Relaxed crystal structures

PbMoO3 (Pm-3m), relaxed in r2SCAN+rVV10:
{"group": "Pm-3m", "cell": {"a": 3.998}, "sites": [["Pb", "1a", 0, 0, 0], ["Mo", "1b", 0.5, 0.5, 0.5], ["O", "3c", 0, 0.5, 0.5]]}

MoO2(OH) (Ama2), relaxed in r2SCAN+rVV10:
{"group": "Ama2", "cell": {"a": 3.699, "b": 15.61, "c": 3.773}, "sites": [["Mo", "4b", 0.25, 0.0888, 0], ["O", "4b", 0.25, 0.0906, 0.4992], ["O", "4b", 0.25, 0.2095, 0.9912], ["O", "4b", 0.25, 0.4466, 0.4996], ["H", "4b", 0.25, 0.2357, 0.2255]]}

SnWO3 (P-1), relaxed in r2SCAN+rVV10:
{"group": "P-1", "cell": {"a": 4.732, "b": 4.982, "c": 7.895, "alpha": 71.98, "beta": 87.19, "gamma": 118.47}, "sites": [["W", "2i", 0.3153, 0.6306, 0.0005], ["Sn", "2i", 0.8891, 0.7689, 0.3394], ["O", "2i", 0.2871, 0.9045, 0.14], ["O", "2i", 0.9375, 0.2208, 0.1782], ["O", "2i", 0.596, 0.5348, 0.1783]]}

GeWO3 (C2/m), relaxed in r2SCAN+rVV10:
{"group": "C2/m", "cell": {"a": 4.696, "b": 8.608, "c": 6.911, "beta": 105.2}, "sites": [["Ge", "4i", 0.157, 0, 0.34], ["W", "4g", 0, 0.3165, 0], ["O", "4i", 0.391, 0, 0.152], ["O", "8j", 0.078, 0.1651, 0.8065]]}

SnNbO3 (P-1), relaxed in r2SCAN+rVV10:
{"group": "P-1", "cell": {"a": 5.116, "b": 5.12, "c": 7.729, "alpha": 68.35, "beta": 89.54, "gamma": 118.88}, "sites": [["Nb", "2i", 0.35, 0.6487, 0.001], ["Sn", "2i", 0.9014, 0.7784, 0.3338], ["O", "2i", 0.3045, 0.9002, 0.159], ["O", "2i", 0.9574, 0.245, 0.1584], ["O", "2i", 0.6094, 0.5419, 0.1811]]}

SnWO3 (P-1), relaxed in r2SCAN+rVV10:
{"group": "P-1", "cell": {"a": 4.904, "b": 4.918, "c": 7.745, "alpha": 69.41, "beta": 88.54, "gamma": 116.1}, "sites": [["W", "2i", 0.3573, 0.644, 0.0007], ["Sn", "2i", 0.9009, 0.7836, 0.3365], ["O", "2i", 0.3028, 0.9034, 0.1534], ["O", "2i", 0.9573, 0.2482, 0.1513], ["O", "2i", 0.5987, 0.529, 0.1924]]}
